Relaxed structures: amorphous SiO2/HfO2 with an oxide layer of 50% Tc and 50% Ti

Each slab has the added oxide between SiO2 below and HfO2 above. Learned potentials melted, quenched and relaxed it. DFT then relaxed only its middle, for up to 12 steps.

A slab (Hf24O118Si24Tc4Ti4), relaxed in r2SCAN:
174
Lattice="10.5 0 0 0 10.5 0 0 0 31" pbc="T T F"
O 4.976 3.59 5.492
O 7.311 4.863 5.544
O 5.118 6.359 5.553
O 6.064 8.851 5.605
O 5.819 0.955 5.694
O 8.28 0.032 5.825
O 8.697 2.614 5.799
O 0.345 1.408 5.871
O 3.318 1.573 5.971
Si 5.746 4.946 6.009
Si 4.845 2.131 6.245
O 3.46 8.271 6.208
Si 6.719 10.214 6.229
O 9.864 5.05 6.302
Si 5.002 7.804 6.282
Si 9.296 1.217 6.375
Si 8.514 4.124 6.356
Si 1.825 1.175 6.549
O 1.703 10.051 6.554
O 1.164 7.209 6.76
Si 2.095 8.552 7.034
Si 0.31 5.913 7.334
O 5.679 4.941 7.642
O 1.847 2.175 7.837
O 5.481 2.404 7.755
O 7.958 3.794 7.853
O 5.318 7.782 7.882
O 6.62 9.999 7.867
O 9.252 0.925 8.004
O 1.253 4.799 8.066
Si 6.4 3.652 8.326
O 9.771 6.56 8.359
O 2.117 8.838 8.633
Si 1.799 3.466 8.815
Si 5.643 9.071 8.816
O 8.858 8.914 9.033
O 4.357 10.012 9.134
Si 9.052 0.019 9.344
O 3.118 3.833 9.698
Si 9.458 7.5 9.652
Si 2.838 9.847 9.674
O 2.397 0.881 9.816
O 0.692 2.901 9.896
O 6.453 3.456 9.887
O 10.432 0.27 10.168
O 6.203 8.509 10.201
O 7.918 0.521 10.395
Si 1.019 1.419 10.474
O 8.45 6.623 10.569
O 0.21 7.831 10.632
O 2.408 9.234 11.095
Si 3.428 4.186 11.266
O 3.712 5.789 11.368
Si 6.333 3.493 11.476
O 4.75 3.435 11.819
Si 1.157 8.463 11.782
Si 5.985 8.596 11.803
O 6.981 4.887 11.932
Si 7.53 0.666 11.984
O 1.283 1.506 12.045
Si 7.868 6.239 12.036
O 7.037 2.21 12.178
O 4.487 8.166 12.238
O 2.204 3.836 12.256
O 6.325 10.103 12.255
Si 3.489 6.923 12.493
O 6.945 7.501 12.48
O 1.932 7.292 12.604
O 0.376 9.389 12.826
O 8.748 0.338 12.998
O 8.934 6.046 13.218
Tc 1.399 2.662 13.542
Si 10.08 10.376 13.838
O 3.884 6.323 13.986
O 0.393 3.888 14.114
O 0.366 1.284 14.227
O 2.745 2.483 14.502
O 6.439 5.483 14.503
O 8.32 3.574 14.748
O 6.375 0.882 14.841
Ti 8.964 5.26 14.896
Tc 5.295 6.55 15.114
O 5.89 8.172 15.13
O 9.941 9.717 15.281
Ti 6.915 2.526 15.371
O 0.14 6.006 15.45
O 2.388 7.27 16.027
O 3.947 9.93 16.044
O 8.184 6.047 16.289
Hf 6.153 10.072 16.336
O 5.597 3.302 16.375
O 2.144 4.656 16.495
O 4.893 6.066 16.645
Tc 1.372 6.134 16.713
O 7.677 1.931 16.876
O 7.834 9.434 17.005
Hf 9.694 9.489 17.303
O 10.332 7.498 17.628
Tc 3.556 9.835 17.747
O 5.46 0.772 17.831
O 10.01 4.267 17.785
O 5.272 8.721 17.828
O 2.45 8.602 17.974
O 2.629 0.716 18.068
O 10.155 0.887 18.108
Ti 6.064 2.851 18.1
Hf 8.514 5.866 18.29
Hf 8.971 2.568 18.375
O 7.416 4.158 18.435
O 1.65 6.09 18.578
O 7.184 7.066 19.147
O 9.415 9.096 19.324
O 7.366 1.78 19.406
O 4.825 2.688 19.432
O 4.536 6.541 19.447
O 2.037 2.747 19.507
Hf 0.812 4.383 19.549
Ti 5.647 7.916 19.551
O 4.175 9.798 19.675
Hf 0.424 7.716 19.823
Hf 5.793 0.674 19.949
O 9.869 5.903 19.873
O 1.332 9.652 19.938
Hf 0.818 1.119 19.992
O 10.041 2.873 20.041
O 6.812 9.545 20.473
O 2.094 7.586 21.032
Hf 3.472 2.812 21.063
O 2.108 4.704 21.062
Hf 3.587 6.144 21.17
Hf 8.739 9.591 21.155
Hf 2.926 9.479 21.256
O 9.92 0.654 21.423
O 2.313 1.002 21.357
O 4.636 8.008 21.546
O 4.848 1.169 21.594
O 4.622 4.432 21.617
O 9.94 8.077 21.588
O 3.488 2.713 23.26
O 8.739 2.709 23.259
O 3.491 6.206 23.254
O 8.738 6.211 23.255
O 3.488 9.722 23.252
O 8.737 9.721 23.251
O 6.014 2.708 23.448
O 0.761 9.713 23.448
O 0.764 2.711 23.458
O 0.761 6.208 23.452
O 6.012 6.204 23.455
O 6.011 9.707 23.452
Hf 4.895 0.958 23.74
Hf 10.145 0.961 23.743
Hf 4.896 4.455 23.745
Hf 10.147 4.458 23.746
Hf 4.901 7.956 23.742
Hf 10.148 7.961 23.738
Hf 2.232 2.709 24.846
Hf 7.479 2.705 24.841
Hf 2.233 6.208 24.837
Hf 7.484 6.205 24.84
Hf 2.232 9.713 24.836
Hf 7.484 9.71 24.837
O 3.521 0.961 25.214
O 8.77 0.958 25.215
O 3.523 4.46 25.218
O 8.771 4.46 25.214
O 3.525 7.962 25.207
O 8.775 7.962 25.208
O 1.079 0.958 25.27
O 6.328 0.958 25.266
O 1.083 4.462 25.272
O 6.331 4.454 25.27
O 1.086 7.961 25.26
O 6.336 7.956 25.266

A slab (Hf24O118Si24Tc4Ti4), relaxed in r2SCAN:
174
Lattice="10.5 0 0 0 10.5 0 0 0 31" pbc="T T F"
O 4.485 0.013 5.007
O 4.401 7.62 5.069
O 4.502 2.638 5.553
O 2.312 8.982 5.647
Si 3.951 9.093 5.606
O 3.802 5.15 5.749
Si 5.057 1.201 6.004
O 6.688 1.162 6.169
O 2.048 3.235 6.381
Si 3.596 3.694 6.397
Si 4.222 6.594 6.35
O 0.42 6.954 6.784
Si 1.615 8.083 6.856
O 10.227 4.294 7.006
O 8.996 0.065 7.056
O 5.656 6.439 7.093
O 4.698 9.013 7.069
O 8.428 6.353 7.282
O 2.917 7.122 7.265
Si 7.608 0.792 7.485
O 4.47 0.941 7.521
Si 0.862 3.185 7.481
Si 9.959 5.845 7.523
O 0.477 1.61 7.664
O 0.916 9.347 7.657
Si 10.395 0.1 7.918
O 4.059 3.789 7.945
Si 6.963 6.134 7.985
Si 5.059 10.08 8.217
O 6.933 4.547 8.275
O 8.03 2.126 8.356
O 6.671 10.283 8.384
O 1.39 3.783 8.908
O 10.223 5.793 9.125
Si 7.303 3.308 9.216
O 6.78 7.07 9.268
Si 4.351 3.253 9.476
O 4.36 9.507 9.522
O 9.872 10.396 9.471
O 5.87 2.684 9.644
Si 0.993 5.045 9.85
O 3.456 1.956 9.984
O 2.032 6.298 10.063
O 8.19 3.907 10.427
O 4.218 4.421 10.641
O 0.805 8.607 10.614
Si 9.849 9.247 10.601
O 8.568 8.291 10.653
Si 7.16 7.464 10.775
Si 4.517 9.111 11.084
Si 1.812 7.452 11.201
O 0.741 4.344 11.256
O 5.948 8.39 11.358
Si 3.505 1.372 11.501
O 3.25 8.176 11.493
O 7.319 6.123 11.649
O 4.474 0.088 11.786
O 9.559 2.32 11.877
Si 8.116 4.7 11.879
O 2.033 0.807 11.999
O 9.611 10.053 12.082
Si 3.874 4.253 12.255
O 3.895 2.625 12.44
O 0.934 6.821 12.404
O 9.465 5.061 12.644
O 7.159 3.652 12.725
O 2.56 4.977 12.706
Si 0.733 5.198 12.703
Tc 9.518 1.088 12.971
O 5.005 4.791 13.43
Si 1.889 0.372 13.553
O 8.136 1.224 13.881
O 1.57 9.36 13.927
O 0.461 1.197 14.028
Si 6.209 3.741 14.041
O 0.757 4.832 14.305
O 3.443 7.076 14.271
O 3.073 0.868 14.472
O 6.485 9.429 14.634
O 5.372 2.518 14.686
O 7.172 4.225 15.241
O 3.26 4.077 15.268
Tc 3.864 5.801 15.279
Ti 3.785 2.1 15.607
O 9.031 8.936 15.619
Ti 1.735 8.979 15.769
O 5.398 6.068 15.924
O 9.997 2.969 16.144
Hf 1.069 4.305 16.12
O 0.754 7.52 16.13
Tc 7.318 9.345 16.078
O 1.949 2.443 16.443
O 7.612 0.424 16.638
O 7.641 7.415 16.61
O 9.661 5.47 16.668
O 2.87 6.075 16.706
O 3.242 8.957 16.725
Ti 9.543 7.342 16.779
O 0.849 10.19 16.796
O 4.427 1.077 16.874
Hf 8.257 4.013 16.86
O 5.979 8.89 17.333
Hf 0.303 1.565 17.42
O 7.325 5.301 18.012
O 6.495 2.833 18.149
Ti 6.459 6.868 18.087
Hf 4.275 9.975 18.097
O 1.249 4.826 18.22
O 9.146 2.913 18.468
O 9.607 8.101 18.473
O 4.745 6.556 18.648
O 9.857 0.304 18.84
O 3.896 3.658 18.867
Hf 2.888 5.878 18.933
O 1.183 2.315 19.011
Hf 0.916 9.186 19.023
O 2.029 7.572 19.064
O 2.47 10.498 19.061
O 4.681 1.228 19.461
Tc 5.45 3.102 19.49
O 7.193 10.291 19.49
Hf 0.046 4.065 19.713
O 7.059 7.39 19.703
Hf 8.485 1.38 19.863
O 4.74 9.042 19.908
O 6.075 4.49 20.218
Hf 8.488 8.777 20.2
Hf 2.681 1.719 20.253
O 10.226 5.645 20.811
O 0.264 9.044 20.814
O 6.53 2.071 20.876
O 3.586 5.745 20.869
O 9.477 2.775 20.968
Hf 5.732 10.497 20.996
O 1.57 3.685 21.057
Hf 5.034 7.327 21.104
O 8.816 0.036 21.337
O 4.127 3.024 21.378
O 1.386 1.119 21.643
O 3.887 0.504 21.782
O 6.56 8.793 21.769
O 9.001 7.825 21.966
Hf 2.921 4.518 22.415
O 3.687 7.991 22.36
Hf 0.189 2.656 22.564
Hf 10.264 6.235 22.763
O 6.055 6.497 22.758
Hf 10.166 9.658 22.769
Hf 5.516 2.626 22.88
O 6.347 0.609 22.964
O 1.803 5.98 23.109
Hf 2.706 0.889 23.344
O 9.896 4.313 23.39
Hf 7.569 7.932 23.425
O 9.855 1.145 23.486
O 1.954 2.817 23.516
O 4.588 4.441 23.618
O 1.421 9.944 23.647
O 7.376 3.02 23.682
O 0.334 7.855 23.895
Hf 2.425 8.013 23.899
O 8.511 9.611 24.042
O 8.632 6.354 24.131
O 4.422 1.631 24.168
Hf 8.144 1.27 24.602
Hf 5.23 6.154 24.641
O 3.542 9.745 24.599
Hf 5.462 10.196 24.581
Hf 8.268 4.396 24.816
O 6.028 8.224 24.751
O 3.475 6.885 25.143
O 6.614 5.155 25.615
O 8.867 2.741 25.721
O 6.702 0.577 25.771

A slab (Hf24O118Si24Tc4Ti4), relaxed in r2SCAN:
174
Lattice="10.5 0 0 0 10.5 0 0 0 31" pbc="T T F"
O 0.985 2.749 5.382
O 1.237 5.369 5.508
O 4.037 5.784 5.58
O 2.299 7.861 5.734
O 2.121 0.061 5.756
O 10.129 0.573 5.756
O 9.185 4.072 5.964
Si 1.067 1.28 6.091
O 7.373 2.01 6.144
Si 0.334 4.105 6.079
O 6.572 4.59 6.067
Si 2.515 6.272 6.056
O 6.233 7.219 6.127
O 8.583 8.67 6.061
Si 5.492 5.781 6.393
Si 7.741 3.559 6.595
Si 1.964 9.177 6.631
O 6.373 9.893 6.601
Si 9.562 9.841 6.669
Si 7.108 8.425 6.76
Si 7.122 0.737 7.159
O 0.416 9.106 7.181
O 8.574 0.166 7.686
O 1.441 1.63 7.66
O 0.587 4.054 7.68
O 2.531 6.176 7.674
O 5.068 5.57 7.954
O 2.905 9.26 7.957
O 3.155 3.699 8.224
O 7.752 3.458 8.251
O 7.347 8.009 8.319
O 6.284 1.317 8.415
Si 1.657 3.068 8.396
Si 3.575 5.255 8.508
Si 6.984 2.511 9.309
Si 2.617 9.151 9.538
Si 7.625 8.571 9.816
O 9.15 9.138 9.896
O 1.298 2.926 9.958
O 1.203 8.409 9.957
O 3.526 5.562 10.065
O 6.562 9.745 10.147
O 2.527 0.15 10.167
O 6.052 3.506 10.181
O 3.815 8.385 10.323
O 7.732 1.599 10.458
Si 10.426 8.895 10.856
O 7.51 7.438 10.989
Si 6.676 0.521 11.132
O 5.29 1.388 11.386
Si 1.367 3.078 11.56
Si 3.461 5.278 11.644
O 0.398 10.235 11.646
Si 1.968 0.18 11.699
Si 5.589 3.008 11.671
O 2.099 4.465 11.948
O 9.932 7.806 11.96
Si 3.868 8.328 11.959
O 4.539 4.154 12.103
O 8.79 5.444 12.055
O 2.033 1.728 12.2
O 10.39 3.312 12.181
Si 8.516 7.041 12.2
O 3.527 6.75 12.357
O 5.295 8.778 12.537
O 2.778 9.474 12.483
O 7.232 10.467 12.564
O 6.636 2.909 12.891
Si 9.757 4.544 12.985
O 0.408 5.606 13.56
O 7.982 7.37 13.727
Tc 6.256 9.709 13.989
O 6.313 5.484 14.171
O 8.966 4.06 14.281
O 5.094 0.311 14.412
Ti 7.145 3.875 14.356
Si 6.851 6.838 14.858
O 0.609 8.115 14.914
O 5.823 8.109 14.909
O 7.55 10.011 15.016
Tc 0.914 6.481 15.058
O 2.549 6.225 15.263
O 6.996 3.448 16.033
O 10.449 5.777 16.321
O 7.187 6.51 16.423
O 5.186 1.891 17.029
O 0.352 2.366 17.18
O 4.95 4.913 17.283
O 6.108 9.863 17.39
O 2.105 4.675 17.611
Hf 6.884 4.692 17.617
O 1.74 7.601 17.67
O 4.595 7.78 17.705
O 3.137 9.94 17.825
Hf 0.213 4.204 17.879
O 8.557 8.29 17.927
Tc 6.172 0.979 18.016
O 7.842 1.351 17.997
O 8.733 4.098 18.286
Hf 6.664 7.966 18.276
O 0.392 9.709 18.339
Ti 3.636 4.888 18.438
Tc 3.087 8.365 18.409
Hf 0.545 1.113 18.689
Ti 10.11 8.103 18.772
O 6.535 3.257 19.134
O 6.725 6.173 19.178
O 10.352 6.246 19.279
O 3.498 6.393 19.504
O 0.424 3.163 19.608
O 3.845 3.427 19.559
O 5.504 0.815 19.65
O 2.219 1.108 19.773
Hf 8.495 2.936 20.013
O 9.532 1.055 20.146
O 6.279 8.586 20.13
O 2.712 8.666 20.142
O 9.634 8.44 20.48
Ti 5.414 3.062 20.707
Hf 2.147 3.055 20.78
O 8.905 4.424 21.127
O 1.861 4.909 21.166
Hf 6.191 6.622 21.176
O 7.072 2.039 21.348
O 5.59 4.688 21.253
Hf 9.716 6.274 21.269
Hf 2.656 6.676 21.362
Hf 6.2 10.482 21.531
Hf 2.659 0.182 21.597
Hf 9.721 10.184 21.648
O 4.081 2.169 21.789
O 7.96 7.011 21.917
O 4.416 9.884 21.945
O 1.152 1.923 22.015
O 0.858 7.183 21.989
O 4.473 7.212 21.98
O 1.066 9.698 22.008
O 7.882 9.781 22.139
O 2.668 0.792 23.582
O 6.177 0.796 23.58
O 9.678 0.795 23.576
O 2.666 6.044 23.584
O 6.175 6.049 23.58
O 9.673 6.048 23.587
O 2.671 3.316 23.782
O 6.173 3.32 23.772
O 9.672 3.323 23.774
O 2.681 8.569 23.779
O 6.18 8.572 23.771
O 9.683 8.57 23.779
Hf 0.92 2.202 24.065
Hf 4.423 2.205 24.067
Hf 7.925 2.204 24.061
Hf 0.93 7.453 24.072
Hf 4.43 7.456 24.066
Hf 7.929 7.455 24.067
Hf 2.672 4.788 25.167
Hf 6.175 4.79 25.161
Hf 9.672 4.788 25.167
Hf 2.681 10.038 25.168
Hf 6.183 10.038 25.162
Hf 9.683 10.041 25.163
O 0.924 0.827 25.537
O 4.426 0.829 25.536
O 7.934 0.829 25.531
O 0.924 6.077 25.544
O 4.422 6.08 25.534
O 7.921 6.081 25.539
O 0.918 3.636 25.594
O 4.426 3.64 25.592
O 7.921 3.639 25.59
O 0.934 8.885 25.599
O 4.436 8.888 25.594
O 7.929 8.889 25.592

A slab (Hf24O118Si24Tc4Ti4), relaxed in r2SCAN:
174
Lattice="10.5 0 0 0 10.5 0 0 0 31" pbc="T T F"
O 5.09 1.649 5.422
O 2.459 2.173 5.438
O 3.092 10.142 5.405
O 7.808 2.2 5.687
O 2.63 7.328 5.712
Si 3.602 1.123 5.907
O 6.095 4.151 5.949
O 10.441 2.784 6.002
Si 6.279 2.517 6.139
O 2.141 4.635 6.095
O 9.418 0.23 6.165
O 0.182 6.115 6.157
Si 1.507 3.139 6.334
Si 3.26 8.761 6.255
Si 9.194 1.832 6.463
Si 1.749 6.162 6.488
O 4.846 8.746 6.478
O 8.343 5.433 6.594
O 9.32 8.074 6.722
Si 6.777 5.261 6.939
O 6.265 6.781 6.894
O 7.219 9.412 7.017
Si 9.443 6.507 7.093
Si 8.832 9.543 7.118
Si 6.088 8.315 7.385
O 3.617 1.126 7.538
O 6.202 2.205 7.738
O 2.619 8.9 7.733
O 1.699 2.822 7.929
O 8.988 1.961 8.088
O 1.749 6.509 8.095
O 6.53 4.688 8.439
Si 3.077 2.262 8.565
O 9.324 9.931 8.617
O 4.138 3.494 8.665
O 9.465 6.393 8.725
Si 5.746 3.326 8.816
Si 2.61 7.685 8.807
O 5.972 8.357 9.017
O 3.969 6.852 9.121
Si 9.016 0.865 9.289
Si 5.2 7.289 10.039
O 7.669 0.464 10.13
O 2.132 8.361 10.144
O 2.917 1.994 10.187
O 10.194 1.172 10.349
Si 9.154 6.964 10.254
O 6.164 3.175 10.357
O 8.119 8.226 10.466
O 5.827 5.929 10.657
O 8.567 5.707 11.06
O 10.471 7.439 11.064
Si 7.801 9.686 11.156
Si 5.716 4.431 11.323
O 4.637 8.134 11.278
Si 1.253 8.321 11.463
Si 3.068 2.866 11.603
O 4.152 4.103 11.6
Si 10.364 0.453 11.806
O 1.606 3.532 11.929
O 1.061 9.872 11.871
O 6.515 9.636 12.112
O 9.052 10.054 12.131
O 6.818 4.402 12.52
Si 8.325 5.048 12.515
Si 5.238 8.774 12.618
O 9.534 4.002 12.712
O 2.007 7.592 12.687
O 3.543 1.886 12.797
O 0.117 1.608 12.866
Si 0.414 3.2 12.988
O 4.142 9.635 13.386
O 5.756 7.54 13.571
O 8.295 6.16 13.717
O 7.818 1.351 13.871
Ti 3.743 0.736 14.216
O 3.024 5.255 14.186
Tc 2.222 6.715 14.324
O 0.853 3.461 14.501
Ti 7.182 7.273 14.616
O 7.74 9.056 14.695
O 0.674 6.423 14.893
Tc 8.316 0.228 15.011
O 9.978 0.198 15.091
O 2.237 0.929 15.189
O 5.042 0.905 15.435
O 3.093 7.696 15.362
Ti 1.409 2.414 15.901
O 6.71 6.724 16.283
O 7.721 0.78 16.518
O 0.751 8.681 16.674
O 2.637 3.315 16.865
O 0.019 2.269 17.03
O 6.286 9.161 17.337
Hf 5.598 0.733 17.352
O 8.725 8.209 17.365
O 10.466 6.305 17.79
Tc 7.065 7.642 17.903
O 5.274 2.668 17.951
O 3.333 5.833 18.075
Tc 0.21 7.945 18.073
O 4.121 0.168 18.448
Ti 3.053 4.174 18.424
Hf 10.02 3.045 18.777
O 8.182 3.711 18.808
O 7.864 6.312 18.799
O 5.428 7.271 18.917
O 1.207 4.227 19.039
O 6.995 0.871 19.089
O 1.656 7.909 19.276
O 9.942 9.055 19.308
Hf 6.458 2.766 19.518
O 7.38 8.633 19.622
O 2.002 1.338 19.72
O 9.698 1.399 19.842
O 6.014 4.797 19.844
Hf 3.6 6.949 19.851
Hf 8.371 10.256 20.175
Hf 3.677 0.5 20.296
O 3.251 4.816 20.378
Hf 8.178 5.157 20.535
O 4.283 8.954 20.562
O 4.72 2.334 20.686
O 9.833 3.95 20.747
O 10.024 6.528 20.875
Hf 1.114 4.843 21.075
Hf 0.73 1.173 21.224
Hf 0.485 8.216 21.208
Hf 6.07 8.175 21.168
O 7.143 3.476 21.521
Hf 5.023 4.48 21.474
O 4.752 6.522 21.464
O 9.932 9.98 21.544
O 2.004 6.748 21.589
O 2.052 10.117 21.606
O 1.713 3.021 21.737
O 7.338 6.589 21.679
O 7.119 9.954 21.682
O 0.734 1.331 23.304
O 5.983 1.326 23.316
O 0.729 4.826 23.305
O 5.979 4.821 23.318
O 0.731 8.328 23.306
O 5.98 8.317 23.318
O 3.263 1.325 23.5
O 8.511 1.324 23.51
O 3.259 4.83 23.502
O 8.506 4.821 23.518
O 3.26 8.328 23.502
O 8.509 8.323 23.513
Hf 2.145 3.077 23.784
Hf 7.394 3.071 23.805
Hf 2.144 6.578 23.786
Hf 7.394 6.572 23.804
Hf 2.146 10.078 23.786
Hf 7.398 10.073 23.8
Hf 4.729 1.324 24.897
Hf 9.987 1.325 24.895
Hf 4.728 4.825 24.899
Hf 9.986 4.822 24.897
Hf 4.728 8.324 24.899
Hf 9.985 8.324 24.896
O 0.782 3.077 25.262
O 3.582 3.076 25.313
O 6.024 3.071 25.277
O 8.839 3.071 25.33
O 0.78 6.575 25.263
O 3.582 6.578 25.318
O 6.025 6.569 25.277
O 8.84 6.575 25.326
O 0.78 10.079 25.261
O 3.581 10.076 25.321
O 6.024 10.073 25.267
O 8.838 10.075 25.326

A slab (Hf24O118Si24Tc4Ti4), relaxed in r2SCAN:
174
Lattice="10.5 0 0 0 10.5 0 0 0 31" pbc="T T F"
O 4.387 8.602 5.366
O 2.157 7.042 5.506
O 7.006 9.18 5.531
O 1.742 9.541 5.584
O 4.971 0.527 5.776
O 9.665 8.575 5.793
Si 2.89 8.423 5.941
Si 5.517 9.542 6.082
O 5.868 2.868 6.22
O 2.182 4.626 6.245
O 10.315 5.756 6.185
O 10.125 0.453 6.313
O 7.888 6.806 6.289
O 8.047 4.34 6.39
Si 8.16 8.385 6.364
Si 0.329 9.527 6.403
O 3.144 2.26 6.528
Si 1.388 6 6.483
Si 4.702 1.822 6.687
O 0.4 2.81 6.704
Si 8.85 5.644 6.854
Si 1.938 3.24 7.008
Si 7.188 3.207 7.112
Si 9.874 1.693 7.285
O 8.286 2.009 7.268
O 3.113 8.473 7.558
O 5.635 9.435 7.696
O 0.643 9.047 7.941
O 1.496 6.551 8.014
O 8.072 8.752 7.959
O 4.987 1.571 8.28
O 8.966 5.626 8.477
Si 1.843 8.073 8.482
O 1.97 3.516 8.593
O 6.578 3.609 8.582
O 10.328 1.296 8.77
Si 6.776 9.222 8.823
O 4.95 5.696 9.262
Si 5.437 2.682 9.368
O 6.429 7.919 9.731
O 7.2 10.403 9.831
O 4.04 3.188 9.994
Si 9.139 6.212 9.992
Si 2.427 3.026 10.057
O 2.088 8.262 10.059
Si 0.075 1.236 10.348
O 9.331 7.798 10.314
O 7.589 5.78 10.41
O 1.686 1.604 10.466
Tc 5.852 6.318 10.498
O 6.141 2.075 10.656
O 10.29 5.465 10.815
O 10.042 10.306 10.897
O 9.656 2.367 11.06
Si 6.617 0.638 11.17
O 1.973 4.061 11.157
O 4.691 7.454 11.33
Si 9.668 8.861 11.541
O 5.356 10.2 11.617
Si 2.001 8.031 11.692
Si 1.055 5.176 11.826
O 5.681 5.096 11.854
O 2.056 6.447 11.969
O 7.702 1.061 12.291
O 0.557 8.47 12.261
Si 4.784 8.828 12.267
Si 8.703 2.373 12.39
O 7.882 3.789 12.388
O 3.166 8.902 12.466
O 8.435 8.808 12.605
Si 6.929 4.936 13.001
O 7.557 6.437 12.976
O 0.551 4.634 13.232
O 5.865 8.438 13.385
Si 7.438 7.951 13.631
O 9.64 2.299 13.681
O 6.333 4.583 14.422
Ti 0.039 3.613 14.66
O 9.13 4.508 15.191
O 7.654 8.013 15.187
O 0.763 2.15 15.785
Ti 7.444 4.324 15.903
O 1.355 4.789 15.861
O 2.557 10.401 15.959
O 3.47 2.4 16.214
O 7.344 2.556 16.247
O 10.408 7.167 16.19
Tc 2.178 1.401 16.602
O 7.351 5.691 16.996
Tc 0.667 5.913 17.03
Hf 7.483 7.738 17.255
O 7.847 9.889 17.345
O 0.228 10.112 17.281
Ti 7.335 1.219 17.506
O 9.995 5.058 17.876
O 1.844 6.561 18.164
O 2.045 1.428 18.362
O 8.841 1.504 18.435
O 5.869 1.594 18.414
O 5.953 7.648 18.418
Ti 9.51 9.926 18.35
O 8.999 7.905 18.553
O 3.901 5.77 20.045
O 10.243 0.148 20.076
O 3.836 3.053 20.169
O 0.361 5.678 20.195
O 7.405 6.067 20.249
O 0.533 8.162 20.217
O 3.763 8.271 20.239
O 0.405 2.797 20.301
O 7.385 3.147 20.253
Hf 5.494 7.019 20.27
O 4.024 0.565 20.393
O 7.307 0.582 20.402
Hf 2.26 1.802 20.448
Hf 5.604 1.863 20.385
Hf 2.123 6.881 20.378
Hf 9.045 1.8 20.516
Hf 9.267 6.91 20.458
O 7.409 8.695 20.492
O 1.96 0.249 21.725
Hf 0.382 4.314 21.718
Hf 3.899 4.434 21.688
Hf 7.346 4.528 21.712
Hf 0.34 9.478 21.691
Hf 3.772 9.574 21.719
Tc 7.282 9.773 21.822
O 2.144 5.515 21.904
O 5.584 5.572 21.902
O 9.154 5.465 21.981
O 5.783 0.222 22.145
O 9.179 8.177 22.141
O 5.657 8.307 22.117
O 8.842 0.177 22.166
O 2.183 2.983 22.169
O 5.595 3.014 22.157
O 9.146 2.959 22.204
O 2.118 8.243 22.19
O 0.371 4.146 23.839
O 3.871 4.146 23.84
O 7.373 4.143 23.839
O 0.379 9.397 23.834
O 3.878 9.392 23.835
O 7.372 9.395 23.838
O 0.372 1.62 24.032
O 3.874 1.618 24.026
O 7.37 1.617 24.03
O 0.368 6.869 24.033
O 3.872 6.867 24.036
O 7.376 6.865 24.027
Hf 2.123 2.735 24.319
Hf 5.621 2.737 24.321
Hf 9.12 2.735 24.321
Hf 2.121 7.983 24.318
Hf 5.625 7.983 24.319
Hf 9.121 7.985 24.318
Hf 0.373 0.148 25.419
Hf 3.875 0.147 25.417
Hf 7.371 0.15 25.421
Hf 0.367 5.398 25.424
Hf 3.869 5.397 25.426
Hf 7.372 5.399 25.423
O 2.126 1.294 25.842
O 5.62 1.298 25.849
O 9.12 1.298 25.848
O 2.119 4.102 25.794
O 5.619 4.105 25.796
O 9.12 4.105 25.794
O 2.116 6.544 25.848
O 5.625 6.546 25.846
O 2.126 9.352 25.79
O 5.626 9.355 25.792
O 9.126 9.358 25.786
O 9.118 6.55 25.854
